Relaxed structures from a DFT study of interstitial H in amorphous In-Al-Zn oxide (In:Al:Zn = 3:1:2)

They can include metastable forms and reference structures, such as a clean host or a free molecule. Learned potentials proposed many of the starting structures, and made any amorphous part.

A periodic cell (Al11HIn33O88Zn22, charge +1), relaxed in HSE06:
155
Lattice="12.4823 0 0 0 12.4823 0 0 0 12.4823" pbc="T T T"
O 0.695 0.625 0.028
O 1.294 9.135 0.055
O 0.05 3.082 0.232
O 2.078 5.381 0.242
In 4.021 9.76 0.296
Al 7.152 8.618 0.368
In 12.317 5.11 0.47
In 0.864 11.098 0.511
O 11.028 11.33 0.489
O 2.898 2.368 0.683
Zn 6.286 3.464 0.723
O 6.748 6.961 0.663
Zn 9.299 3.029 0.829
Zn 10.629 9.406 0.879
Al 1.212 1.992 0.992
In 8.436 5.779 1.019
O 5.981 9.765 0.962
O 3.116 11.521 0.967
O 12.357 7.106 1.097
In 2.073 7.45 1.134
O 8.635 9.069 1.238
Al 10.078 0.141 1.295
O 7.723 2.006 1.327
O 10.399 4.466 1.421
In 4.458 0.975 1.492
In 3.452 4.346 1.546
Zn 7.173 11.179 1.485
O 5.043 3.039 2.179
O 8.81 11.889 2.312
O 10.824 1.276 2.403
O 3.143 9.045 2.355
O 0.392 4.899 2.591
O 3.116 6.279 2.594
O 0.925 1.941 2.717
O 7.546 4.58 2.686
O 9.222 6.859 2.738
O 0.726 11.197 2.695
O 6.024 12.435 2.673
O 10.889 8.905 2.778
In 11.575 3.309 2.944
In 11.39 6.636 2.894
Al 9.12 8.621 2.861
In 7.71 1.162 3.141
In 2.798 10.976 3.086
O 3.467 0.499 3.256
Zn 5.987 3.879 3.633
Zn 3.92 7.827 3.622
O 2.876 3.754 3.67
In 12.215 0.442 3.789
Zn 12.211 9.868 3.795
H 3.707 4.093 4.123
In 1.747 5.495 4.1
Zn 2.427 1.863 4.167
O 10.707 5.003 4.168
In 8.671 5.237 4.234
O 8.343 9.455 4.158
O 0.174 7.032 4.494
O 6.468 2.124 4.637
In 5.031 0.379 4.673
O 11.172 11.304 4.732
O 8.829 0.847 4.809
O 11.577 2.331 4.789
In 9.091 11.292 4.787
O 4.887 4.824 4.877
O 5.282 8.18 4.983
O 3.46 10.901 5.086
O 1.197 0.682 5.322
O 2.72 7.153 5.252
Zn 7.272 8.351 5.359
O 0.857 9.63 5.426
O 8.156 6.658 5.584
O 3.831 1.743 5.737
Al 1.166 7.924 5.665
Zn 9.93 2.121 5.773
O 8.607 3.713 5.774
O 0.908 4.498 5.813
Zn 11.654 5.371 5.786
O 6.015 11.58 5.917
Al 7.294 2.603 6.143
In 4.651 6.507 6.153
Zn 1.862 11.465 6.202
Zn 4.392 3.511 6.31
In 0.48 2.479 6.372
In 4.82 9.872 6.359
Zn 11.646 10.449 6.488
O 9.017 11.207 6.864
O 10.736 8.887 7.045
O 6.936 9.284 7.065
O 6.099 3.256 7.234
O 0.626 7.192 7.174
O 3.559 5.058 7.306
O 7.958 1.525 7.416
O 11.043 2.011 7.44
In 8.347 5.759 7.406
O 10.672 5.885 7.361
Zn 3.498 0.954 7.522
Zn 1.685 5.506 7.533
In 7.224 12.009 7.545
O 6.162 6.138 7.624
O 0.29 11.492 7.639
O 2.042 2.232 7.741
Al 11.443 7.479 7.712
Zn 8.974 9.445 7.716
O 4.372 8.449 7.869
O 3.114 11.451 7.956
O 5.367 0.803 8.344
Zn 11.874 0.492 8.445
O 0.503 4.302 8.558
O 8.463 7.587 8.642
In 6.384 8.024 8.639
Al 6.269 2.303 8.742
O 8.649 4.337 8.809
In 9.413 2.277 8.877
Zn 1.458 10.563 8.947
In 4.756 5.255 9.053
Al 1.4 2.934 9.184
O 6.585 11.071 9.331
In 11.335 5.167 9.429
O 11.254 7.334 9.459
O 1.552 8.751 9.52
In 4.553 11.739 9.603
O 5.207 3.375 9.695
O 9.243 10.227 9.729
O 0.435 1.625 9.807
O 2.888 6.134 9.771
O 10.483 0.525 9.862
O 7.593 1.918 9.938
In 3.507 8.177 9.938
O 5.407 6.971 10.154
O 3.369 0.769 10.404
O 10.516 3.503 10.386
O 2.322 3.592 10.5
In 9.383 7.989 10.484
Al 7.7 10.553 10.573
O 0.458 11.197 10.629
Zn 1.601 0.326 10.745
Zn 8.663 4.667 10.674
O 4.11 10.069 10.697
In 10.829 11.126 10.767
Al 2.001 5.252 10.962
O 0.292 5.849 10.97
In 0.23 8.109 10.956
O 7.48 8.891 11.137
In 4.041 2.611 11.243
In 11.498 1.874 11.335
O 10.931 9.056 11.508
O 9.397 6.256 11.601
In 7.575 1.157 11.829
O 7.776 11.61 11.964
Zn 5.198 6.434 12.085
O 5.524 1.491 12.249
O 3.693 7.747 12.227
O 7.89 4.082 12.29
O 4.762 4.537 12.346
O 9.779 1.291 12.415

A periodic cell (Al11HIn33O88Zn22, charge +1), relaxed in r2SCAN:
155
Lattice="12.4823 0 0 0 12.4823 0 0 0 12.4823" pbc="T T T"
O 0.734 0.646 0.014
O 1.357 9.249 0.042
O 0.141 3.15 0.196
O 2.104 5.476 0.189
Al 7.196 8.685 0.288
In 4.112 9.839 0.318
Zn 6.242 3.471 0.529
In 12.401 5.192 0.496
In 0.656 11.131 0.506
O 10.929 11.506 0.53
O 6.83 6.988 0.576
O 2.978 2.379 0.697
In 8.684 5.969 0.753
O 6.155 9.969 0.871
Al 1.259 2.012 0.959
Zn 10.473 9.646 0.999
O 3.248 11.59 0.994
Zn 9.305 3.113 1.073
O 12.439 7.185 1.183
In 2.097 7.556 1.166
O 8.693 8.845 1.185
O 7.955 0.778 1.327
O 10.47 4.72 1.295
Al 9.765 0.228 1.389
In 4.503 0.86 1.479
In 3.36 4.403 1.497
Zn 7.198 11.271 1.871
O 5.514 2.772 2.17
O 3.222 9.089 2.367
O 10.643 1.331 2.484
O 9.079 11.372 2.482
O 0.458 4.862 2.609
O 3.152 6.323 2.588
O 0.855 1.92 2.66
O 8.291 3.54 2.732
O 9.061 6.716 2.742
O 0.651 11.158 2.672
In 11.556 3.323 2.929
In 11.388 6.618 2.922
Al 9.037 8.515 2.892
O 10.815 8.808 2.857
O 5.979 12.415 2.91
In 7.327 1.69 3.1
In 2.733 11.002 3.08
O 3.398 0.539 3.243
O 3.035 3.675 3.473
In 12.157 0.418 3.707
Zn 3.925 7.835 3.661
Zn 5.063 3.644 3.795
Zn 12.087 9.854 3.879
Zn 2.349 1.91 4.088
In 8.613 5.021 4.145
In 1.896 5.373 4.117
O 10.697 4.968 4.168
O 8.214 9.367 4.154
O 0.174 6.921 4.55
In 8.959 11.387 4.573
O 11.086 11.367 4.719
In 4.87 0.306 4.773
O 6.109 2.156 4.787
O 11.58 2.321 4.766
O 8.447 1.034 4.901
O 5.255 8.21 5.032
O 4.998 4.933 5.1
O 3.457 10.958 5.092
O 2.731 7.13 5.248
O 1.156 0.624 5.254
Zn 7.232 8.239 5.348
O 0.935 9.62 5.299
O 8.088 6.506 5.477
Zn 9.928 2.101 5.65
Al 1.173 7.918 5.619
Zn 11.716 5.368 5.749
O 3.649 1.784 5.765
O 8.565 3.645 5.846
O 0.963 4.435 5.827
Al 7.332 2.378 6.038
O 5.962 11.546 6.011
Zn 1.717 11.376 6.118
In 0.476 2.393 6.338
Zn 4.178 3.541 6.301
In 4.585 6.575 6.289
In 4.768 9.861 6.394
Zn 11.222 10.71 6.582
O 9.114 11.166 6.681
O 10.747 8.863 6.861
O 6.981 9.217 7.1
O 6.103 3.292 7.208
O 0.683 7.239 7.176
H 6.253 4.267 7.304
In 8.471 5.662 7.311
O 10.992 1.945 7.369
O 3.49 5.029 7.399
O 10.724 5.894 7.356
Zn 3.38 0.94 7.528
O 7.744 1.464 7.536
Zn 8.966 9.287 7.527
In 7.328 11.877 7.489
Zn 1.625 5.522 7.554
Al 11.487 7.525 7.644
O 0.181 11.501 7.59
O 6.157 5.951 7.682
O 1.955 2.226 7.788
O 4.404 8.347 7.858
O 3.043 11.425 7.943
O 5.207 0.901 8.376
Zn 11.858 0.505 8.494
O 8.515 7.45 8.549
O 8.454 4.219 8.742
O 0.473 4.397 8.671
In 6.451 7.881 8.654
Al 6.304 2.256 8.766
In 9.416 2.278 8.81
Zn 1.345 10.595 8.895
Al 1.342 2.983 9.215
In 4.658 5.241 9.171
O 6.592 11.16 9.298
O 11.323 7.5 9.4
O 9.274 10.091 9.444
In 11.287 5.309 9.543
O 1.59 8.842 9.537
In 4.518 11.754 9.557
O 5.249 3.37 9.735
O 10.416 0.594 9.836
O 0.398 1.654 9.84
O 2.854 6.225 9.783
O 7.616 2.008 9.999
In 3.532 8.233 9.974
O 5.405 6.957 10.197
O 10.476 3.547 10.31
In 9.446 8.032 10.363
Al 7.786 10.49 10.362
O 3.298 0.693 10.485
O 2.359 3.645 10.479
Zn 8.575 4.439 10.629
O 0.269 11.199 10.603
Zn 1.511 0.248 10.711
O 4.251 10.079 10.698
In 10.566 11.219 10.834
Al 1.943 5.311 10.919
O 0.266 5.978 10.998
In 0.203 8.304 10.971
O 7.495 8.88 11.026
In 4.019 2.525 11.212
O 9.478 6.157 11.272
In 11.468 1.968 11.357
O 10.841 9.137 11.596
O 8.412 11.561 11.572
In 7.697 1.022 11.752
Zn 5.208 6.478 12.135
O 5.635 1.521 12.234
O 3.759 7.821 12.274
O 7.933 4.084 12.415
O 4.756 4.577 12.41
O 9.795 1.558 12.473

A periodic cell (Al11HIn33O88Zn22, charge +1), relaxed in HSE06:
155
Lattice="12.4823 0 0 0 12.4823 0 0 0 12.4823" pbc="T T T"
O 0.764 0.622 0.049
O 1.293 9.249 0.051
O 0.155 3.137 0.189
O 2.096 5.48 0.177
Al 7.213 8.685 0.286
In 4.152 9.848 0.304
Zn 6.233 3.484 0.538
In 12.414 5.178 0.505
In 0.597 11.121 0.5
O 10.907 11.502 0.517
O 6.838 6.995 0.568
O 2.987 2.386 0.7
In 8.688 5.975 0.751
O 6.176 9.962 0.873
Al 1.271 2.006 0.966
Zn 10.46 9.635 0.977
O 3.359 11.593 1.017
Zn 9.296 3.121 1.084
O 12.455 7.155 1.206
In 2.091 7.575 1.155
O 8.701 8.831 1.188
O 7.962 0.794 1.329
O 10.482 4.717 1.291
Al 9.764 0.238 1.391
In 4.536 0.877 1.494
In 3.337 4.417 1.484
Zn 7.198 11.274 1.886
O 5.547 2.754 2.188
O 3.211 9.092 2.355
O 10.669 1.324 2.477
O 9.079 11.383 2.482
O 0.457 4.836 2.613
O 3.116 6.326 2.574
O 0.862 1.918 2.664
O 9.076 6.704 2.737
O 0.677 11.165 2.661
O 8.304 3.523 2.759
O 10.829 8.797 2.842
In 11.566 3.308 2.939
In 11.391 6.6 2.917
Al 9.059 8.501 2.887
O 5.998 12.421 2.934
In 7.339 1.681 3.121
In 2.763 11.012 3.052
O 3.423 0.54 3.249
O 3.038 3.687 3.452
Zn 3.902 7.826 3.645
In 12.173 0.413 3.705
Zn 5.057 3.626 3.8
Zn 12.106 9.854 3.857
Zn 2.363 1.909 4.079
In 1.889 5.365 4.107
O 8.233 9.352 4.142
In 8.634 4.999 4.152
O 10.705 4.957 4.161
O 0.167 6.906 4.545
In 8.983 11.375 4.561
O 11.1 11.361 4.705
In 4.873 0.308 4.785
O 6.117 2.147 4.807
O 11.575 2.304 4.766
O 8.451 1.005 4.901
O 5.251 8.176 5.01
O 4.978 4.926 5.099
O 3.464 10.934 5.075
O 2.717 7.111 5.245
O 1.158 0.626 5.252
Zn 7.238 8.203 5.311
O 0.92 9.603 5.31
O 8.087 6.466 5.478
Al 1.162 7.903 5.615
Zn 9.921 2.086 5.656
Zn 11.719 5.373 5.744
O 3.653 1.785 5.774
O 8.569 3.627 5.846
O 0.958 4.416 5.817
Al 7.327 2.382 6.057
Zn 1.727 11.368 6.119
O 5.92 11.558 6.057
In 0.464 2.379 6.331
Zn 4.191 3.543 6.315
In 4.572 6.561 6.281
In 4.798 9.828 6.346
Zn 11.24 10.681 6.564
O 9.094 11.154 6.66
O 10.735 8.849 6.867
O 6.976 9.178 7.06
O 6.11 3.298 7.229
O 0.668 7.226 7.169
H 6.257 4.269 7.324
In 8.476 5.668 7.321
O 10.991 1.955 7.38
O 3.49 5.035 7.412
O 10.721 5.886 7.358
Zn 3.368 0.958 7.544
O 7.745 1.461 7.545
Zn 1.618 5.505 7.531
Zn 8.954 9.29 7.521
In 7.335 11.887 7.476
Al 11.477 7.514 7.643
O 0.157 11.505 7.592
O 6.139 5.946 7.677
O 1.92 2.231 7.79
O 4.399 8.356 7.83
O 3 11.465 7.969
O 5.192 0.927 8.411
Zn 11.857 0.515 8.51
O 8.494 7.451 8.553
In 6.433 7.87 8.616
O 8.466 4.229 8.742
O 0.488 4.42 8.703
Al 6.299 2.269 8.79
In 9.413 2.292 8.812
Zn 1.323 10.608 8.904
Al 1.338 2.991 9.225
In 4.648 5.253 9.177
O 6.587 11.151 9.266
O 11.31 7.486 9.398
O 9.268 10.099 9.436
In 11.299 5.315 9.547
In 4.508 11.755 9.54
O 1.584 8.852 9.555
O 10.412 0.616 9.846
O 5.249 3.394 9.756
O 2.863 6.235 9.805
O 0.395 1.671 9.865
O 7.621 2.025 10.008
In 3.525 8.244 9.964
O 5.395 6.982 10.178
O 10.48 3.565 10.304
Al 7.777 10.497 10.344
In 9.433 8.039 10.353
O 3.309 0.685 10.504
O 2.371 3.647 10.476
Zn 8.581 4.455 10.637
O 0.246 11.228 10.601
Zn 1.511 0.272 10.738
O 4.25 10.084 10.684
In 10.549 11.231 10.82
Al 1.933 5.311 10.91
O 0.257 5.986 11.011
In 0.19 8.302 10.96
O 7.511 8.898 11.032
In 4.02 2.514 11.211
O 9.457 6.181 11.28
In 11.455 1.992 11.357
O 8.398 11.585 11.537
O 10.835 9.144 11.568
In 7.702 1.037 11.757
Zn 5.204 6.502 12.13
O 5.646 1.545 12.24
O 3.747 7.85 12.271
O 7.935 4.099 12.431
O 4.758 4.606 12.447
O 9.8 1.567 12.476

A periodic cell (Al11HIn33O88Zn22, charge +1), relaxed in r2SCAN:
155
Lattice="12.4823 0 0 0 12.4823 0 0 0 12.4823" pbc="T T T"
O 1.35 9.213 0.084
O 0.158 3.128 0.152
O 2.122 5.424 0.216
Al 7.171 8.621 0.284
In 4.058 9.776 0.33
Zn 6.224 3.373 0.429
In 12.382 5.145 0.487
In 0.69 11.133 0.506
O 10.981 11.462 0.549
O 6.829 6.922 0.564
O 2.992 2.385 0.762
Zn 9.342 2.964 0.832
In 8.636 5.845 0.836
O 6.082 9.828 0.946
Al 1.257 2.016 0.978
Zn 10.473 9.622 0.985
O 3.248 11.566 1.006
O 12.38 7.128 1.182
In 2.078 7.489 1.165
O 8.653 8.906 1.183
Al 9.813 0.275 1.302
O 8.16 1.342 1.29
O 10.42 4.534 1.298
In 4.517 0.848 1.48
In 3.444 4.39 1.572
Zn 7.154 10.987 2.027
O 5.552 2.828 2.199
O 10.74 1.368 2.364
O 3.192 9.064 2.364
O 8.966 11.542 2.364
H 7.067 3.956 2.516
O 0.393 4.852 2.629
O 3.138 6.3 2.606
O 0.911 1.963 2.697
O 8.014 3.88 2.734
O 9 6.75 2.744
O 0.668 11.19 2.673
O 6.051 12.408 2.833
Al 8.999 8.528 2.871
O 10.778 8.82 2.871
In 11.452 3.362 2.96
In 11.332 6.619 2.957
In 7.377 1.635 3.149
In 2.736 10.994 3.078
O 3.447 0.53 3.245
In 12.155 0.474 3.703
O 3.16 3.735 3.652
Zn 3.907 7.872 3.683
Zn 12.125 9.846 3.839
Zn 5.107 3.644 3.973
O 8.108 9.502 4.011
Zn 2.387 1.902 4.109
In 1.831 5.375 4.116
O 10.517 5.016 4.176
In 8.305 5.28 4.302
O 5.99 5.232 4.538
O 0.178 6.918 4.546
In 9.027 11.422 4.504
In 4.933 0.268 4.745
O 8.642 0.988 4.68
O 11.133 11.352 4.67
O 6.174 2.155 4.819
O 11.497 2.344 4.769
O 5.264 8.268 5.072
O 3.427 10.964 5.094
O 2.793 7.073 5.229
O 0.98 9.584 5.241
O 1.116 0.675 5.296
Zn 7.255 8.461 5.414
O 8.316 6.848 5.633
Al 1.228 7.889 5.601
O 3.672 1.636 5.741
Zn 9.802 2.181 5.677
Zn 11.623 5.347 5.726
O 0.903 4.455 5.813
O 8.46 3.766 5.88
In 4.911 6.343 5.947
O 5.955 11.508 6
Zn 1.657 11.36 6.062
Al 7.092 2.701 6.231
In 0.427 2.455 6.347
In 4.678 9.887 6.467
Zn 11.195 10.727 6.558
O 9.148 11.2 6.645
Zn 3.947 3.228 6.72
O 10.782 8.886 6.918
O 3.612 5.073 7.129
O 0.731 7.26 7.176
O 7.057 9.357 7.17
O 5.854 3.293 7.324
O 7.758 1.522 7.427
O 10.974 2.002 7.354
In 8.433 5.746 7.386
O 10.752 5.902 7.383
Zn 3.345 0.753 7.497
In 7.336 11.902 7.463
Zn 1.747 5.593 7.563
O 6.212 6.165 7.595
Zn 9.015 9.316 7.599
O 0.206 11.46 7.556
O 2.166 2.355 7.708
Al 11.53 7.532 7.661
O 4.46 8.568 8.047
O 3.046 11.345 7.969
Zn 11.817 0.474 8.375
O 5.173 0.827 8.383
O 0.554 4.364 8.569
O 8.504 7.493 8.646
In 6.442 8.012 8.698
Al 6.184 2.249 8.779
In 9.363 2.276 8.806
O 8.448 4.247 8.772
Zn 1.338 10.531 8.89
In 4.829 5.219 8.964
Al 1.421 2.969 9.161
O 6.652 11.222 9.339
O 11.339 7.466 9.422
In 11.39 5.271 9.468
O 9.305 10.113 9.51
O 1.593 8.789 9.572
In 4.55 11.697 9.604
O 10.429 0.558 9.723
O 0.474 1.593 9.678
O 2.899 6.095 9.652
O 5.181 3.366 9.797
O 7.554 1.929 9.942
In 3.54 8.165 9.975
O 5.431 6.88 10.167
O 10.528 3.549 10.271
In 9.462 8.012 10.427
Al 7.81 10.503 10.407
O 3.325 0.657 10.518
O 2.298 3.586 10.528
Zn 8.647 4.538 10.625
O 0.292 11.178 10.603
Zn 1.539 0.203 10.675
O 4.255 10.035 10.743
Al 2.017 5.284 10.924
In 10.597 11.248 10.852
O 0.326 5.937 10.982
In 0.204 8.263 11
O 7.469 8.886 11.034
In 11.582 1.953 11.233
In 3.968 2.515 11.25
O 9.494 6.172 11.405
O 10.861 9.127 11.606
In 7.681 0.99 11.723
O 8.39 11.542 11.678
Zn 5.219 6.414 12.082
O 5.631 1.473 12.239
O 3.729 7.744 12.243
O 9.926 1.374 12.254
O 7.93 4.023 12.353
O 4.752 4.536 12.425
O 0.784 0.652 12.469

A periodic cell (Al11HIn33O88Zn22, charge +1), relaxed in HSE06:
155
Lattice="12.4823 0 0 0 12.4823 0 0 0 12.4823" pbc="T T T"
O 0.813 0.629 0.029
O 4.751 4.572 0.001
O 0.178 3.119 0.146
O 1.273 9.216 0.09
O 2.109 5.451 0.193
Al 7.192 8.621 0.268
In 4.109 9.793 0.336
Zn 6.211 3.394 0.442
In 12.398 5.135 0.496
O 6.842 6.93 0.539
In 0.627 11.125 0.497
O 10.954 11.468 0.524
O 3.003 2.402 0.771
In 8.656 5.876 0.808
Zn 9.311 2.974 0.899
Al 1.271 2.011 0.987
Zn 10.456 9.622 0.962
O 6.114 9.813 0.951
O 3.368 11.576 1.039
O 12.391 7.099 1.212
In 2.063 7.524 1.154
O 8.673 8.867 1.169
Al 9.805 0.281 1.303
O 8.153 1.302 1.3
O 10.438 4.548 1.296
In 4.562 0.861 1.498
In 3.388 4.423 1.556
Zn 7.154 10.966 2.069
O 5.627 2.77 2.218
O 10.75 1.359 2.363
O 3.181 9.079 2.358
O 8.983 11.517 2.356
H 7.138 3.865 2.51
O 0.409 4.817 2.629
O 3.088 6.316 2.592
O 0.916 1.958 2.7
O 9.002 6.724 2.736
O 0.693 11.193 2.658
O 8.071 3.798 2.772
Al 9.015 8.501 2.855
O 10.785 8.802 2.859
O 6.057 12.38 2.874
In 11.463 3.349 2.963
In 11.332 6.597 2.955
In 2.763 11.017 3.056
In 7.386 1.583 3.172
O 3.474 0.544 3.254
O 3.179 3.756 3.625
In 12.169 0.468 3.697
Zn 3.868 7.87 3.68
Zn 12.146 9.841 3.816
Zn 5.133 3.615 3.942
O 8.115 9.476 3.984
Zn 2.402 1.911 4.098
In 1.822 5.366 4.111
O 10.528 5.003 4.167
In 8.325 5.233 4.303
O 6 5.201 4.535
O 0.17 6.896 4.543
In 9.062 11.389 4.481
O 8.659 0.937 4.673
O 11.153 11.342 4.651
In 4.923 0.274 4.771
O 6.185 2.126 4.844
O 11.497 2.327 4.762
O 5.252 8.224 5.063
O 3.438 10.942 5.084
O 2.777 7.045 5.227
O 0.974 9.563 5.245
O 1.121 0.67 5.286
Zn 7.258 8.413 5.372
O 8.301 6.792 5.628
Al 1.216 7.872 5.594
Zn 9.801 2.149 5.677
Zn 11.622 5.344 5.725
O 3.667 1.649 5.757
O 0.9 4.432 5.806
O 8.467 3.735 5.877
In 4.924 6.299 5.928
Zn 1.665 11.346 6.068
O 5.916 11.536 6.057
Al 7.105 2.675 6.25
In 0.422 2.431 6.333
In 4.719 9.861 6.429
Zn 11.204 10.699 6.543
O 9.141 11.167 6.612
Zn 3.978 3.224 6.749
O 10.771 8.863 6.903
O 3.621 5.071 7.138
O 7.046 9.318 7.114
O 0.719 7.248 7.167
O 5.882 3.279 7.345
O 7.81 1.494 7.414
O 10.989 2.008 7.358
In 8.417 5.749 7.399
O 10.746 5.894 7.385
In 7.365 11.901 7.443
Zn 3.325 0.781 7.525
Zn 1.734 5.569 7.515
O 6.182 6.168 7.601
Zn 9.003 9.305 7.58
O 0.175 11.469 7.554
O 2.121 2.364 7.713
Al 11.52 7.52 7.652
O 2.993 11.395 8.004
O 4.462 8.642 8.068
Zn 11.819 0.489 8.403
O 5.144 0.874 8.434
O 0.567 4.403 8.605
O 8.477 7.502 8.641
In 6.421 8.021 8.668
Al 6.157 2.281 8.826
In 9.359 2.291 8.795
O 8.458 4.258 8.77
Zn 1.315 10.556 8.902
In 4.795 5.262 8.989
Al 1.406 2.988 9.171
O 6.642 11.211 9.29
O 11.325 7.465 9.41
In 11.388 5.285 9.467
O 9.298 10.127 9.486
O 1.585 8.812 9.591
In 4.535 11.706 9.591
O 10.415 0.588 9.736
O 0.459 1.624 9.715
O 2.903 6.132 9.677
O 5.165 3.417 9.822
O 7.551 1.961 9.946
In 3.532 8.206 9.983
O 5.417 6.924 10.163
O 10.526 3.569 10.257
In 9.45 8.027 10.405
Al 7.801 10.519 10.375
O 3.326 0.66 10.54
O 2.31 3.604 10.522
Zn 8.648 4.531 10.636
O 0.263 11.217 10.599
Zn 1.53 0.24 10.705
O 4.253 10.063 10.753
In 10.575 11.263 10.831
Al 1.994 5.3 10.906
O 0.303 5.953 10.992
In 0.185 8.266 10.98
O 7.485 8.911 11.027
In 11.554 1.99 11.241
In 3.959 2.511 11.254
O 9.475 6.193 11.382
O 10.848 9.136 11.575
O 8.382 11.576 11.624
In 7.69 1.017 11.725
Zn 5.206 6.445 12.087
O 5.639 1.504 12.237
O 9.919 1.411 12.274
O 3.715 7.787 12.251
O 7.934 4.041 12.384

A periodic cell (Al11HIn33O88Zn22, charge -1), relaxed in r2SCAN:
155
Lattice="12.4823 0 0 0 12.4823 0 0 0 12.4823" pbc="T T T"
O 4.765 4.59 0.054
O 0.931 0.476 0.187
O 0.115 3.044 0.219
O 2.138 5.456 0.183
Al 7.25 8.698 0.234
O 10.871 11.833 0.212
In 4.178 9.809 0.322
In 12.46 5.136 0.524
O 6.812 7.027 0.462
Zn 6.259 3.496 0.599
In 8.684 6.075 0.709
In 0.41 11.009 0.651
O 2.966 2.423 0.826
O 6.236 9.955 0.875
Zn 10.296 9.931 0.959
Al 1.249 1.948 1.054
Zn 9.278 3.264 1.059
In 2.095 7.566 1.136
O 8.794 8.698 1.12
O 3.563 11.595 1.087
Al 9.758 0.336 1.26
O 7.939 0.734 1.302
O 10.484 4.84 1.272
O 0.006 7.128 1.263
In 4.627 0.884 1.542
H 11.805 9.696 1.538
In 3.377 4.426 1.595
Zn 7.25 11.284 1.848
O 5.604 2.733 2.249
O 9.251 11.274 2.22
O 3.228 9.084 2.34
O 10.743 1.331 2.354
O 0.418 4.738 2.645
O 3.09 6.32 2.61
O 8.759 6.631 2.728
O 0.894 1.951 2.771
O 8.432 3.482 2.794
O 0.768 11.216 2.793
Al 8.989 8.383 2.89
In 11.379 3.323 3.012
In 11.373 6.555 2.978
In 2.839 11.047 3.048
O 6.074 12.39 2.98
In 7.422 1.673 3.152
O 3.479 0.595 3.288
O 10.683 8.514 3.338
In 12.159 0.433 3.726
O 3.192 3.744 3.678
Zn 3.885 7.867 3.664
Zn 12.125 9.757 3.797
Zn 5.158 3.605 3.941
O 8.04 9.427 3.925
Zn 2.377 1.913 4.142
In 1.825 5.334 4.139
O 10.553 4.998 4.191
In 8.297 5.098 4.178
In 9.066 11.247 4.383
O 5.999 5.182 4.532
O 8.679 0.784 4.57
O 0.267 6.821 4.574
O 11.161 11.281 4.636
In 4.951 0.3 4.794
O 11.434 2.261 4.803
O 6.21 2.145 4.891
O 5.265 8.221 5.017
O 3.463 10.939 5.093
O 1.131 0.647 5.323
O 2.84 7.032 5.259
Zn 7.261 8.321 5.308
O 0.988 9.53 5.274
O 8.303 6.718 5.537
Al 1.266 7.844 5.624
Zn 9.738 1.952 5.707
O 3.651 1.662 5.795
Zn 11.622 5.316 5.757
O 8.48 3.742 5.89
O 0.893 4.39 5.854
In 4.896 6.304 5.909
Zn 1.667 11.312 6.036
O 5.892 11.585 6.138
Al 7.13 2.687 6.289
In 0.386 2.388 6.359
In 4.764 9.852 6.417
Zn 11.219 10.696 6.527
O 9.169 11.086 6.542
Zn 4.024 3.223 6.726
O 10.815 8.849 6.885
O 7.024 9.276 7.032
O 3.602 5.024 7.146
O 0.757 7.208 7.19
O 8.014 1.452 7.256
In 8.432 5.709 7.313
O 10.994 1.964 7.394
O 5.919 3.266 7.405
O 10.755 5.896 7.406
In 7.454 11.89 7.395
Zn 3.244 0.787 7.53
Zn 9 9.237 7.454
O 0.154 11.506 7.546
Zn 1.704 5.498 7.553
O 6.175 6.152 7.569
Al 11.56 7.513 7.648
O 2.028 2.315 7.783
O 4.45 8.591 8.032
O 2.985 11.394 7.994
Zn 11.845 0.502 8.49
O 5.056 0.945 8.466
O 8.492 7.497 8.558
In 6.431 8.012 8.636
O 0.514 4.395 8.679
In 9.346 2.337 8.77
O 8.413 4.278 8.764
Al 6.033 2.332 8.921
Zn 1.318 10.585 8.869
In 4.775 5.292 8.976
Al 1.334 2.957 9.248
O 6.582 11.195 9.181
O 9.236 10.168 9.335
O 11.364 7.525 9.403
O 1.594 8.825 9.522
In 11.334 5.338 9.554
In 4.503 11.739 9.582
O 2.882 6.146 9.661
O 10.361 0.679 9.795
O 0.411 1.604 9.864
O 7.497 1.941 9.865
O 5.102 3.481 9.889
In 3.531 8.225 9.974
O 5.426 6.932 10.15
O 10.472 3.584 10.275
In 9.46 8.085 10.317
Al 7.756 10.547 10.275
O 0.231 11.194 10.491
O 3.286 0.664 10.592
O 2.277 3.615 10.556
Zn 8.594 4.535 10.628
O 4.314 10.065 10.727
In 10.545 11.256 10.679
Zn 1.503 0.165 10.829
Al 1.974 5.321 10.896
O 0.297 5.986 11.02
In 0.189 8.397 10.973
O 7.51 8.942 10.971
O 9.504 6.213 11.238
In 11.408 1.978 11.328
In 3.917 2.534 11.333
O 10.789 9.236 11.511
O 8.339 11.623 11.485
In 7.66 1.079 11.71
Zn 5.208 6.439 12.075
O 5.644 1.607 12.244
O 3.763 7.794 12.238
O 9.667 1.751 12.414
O 7.899 4.18 12.397
O 1.438 9.285 12.467
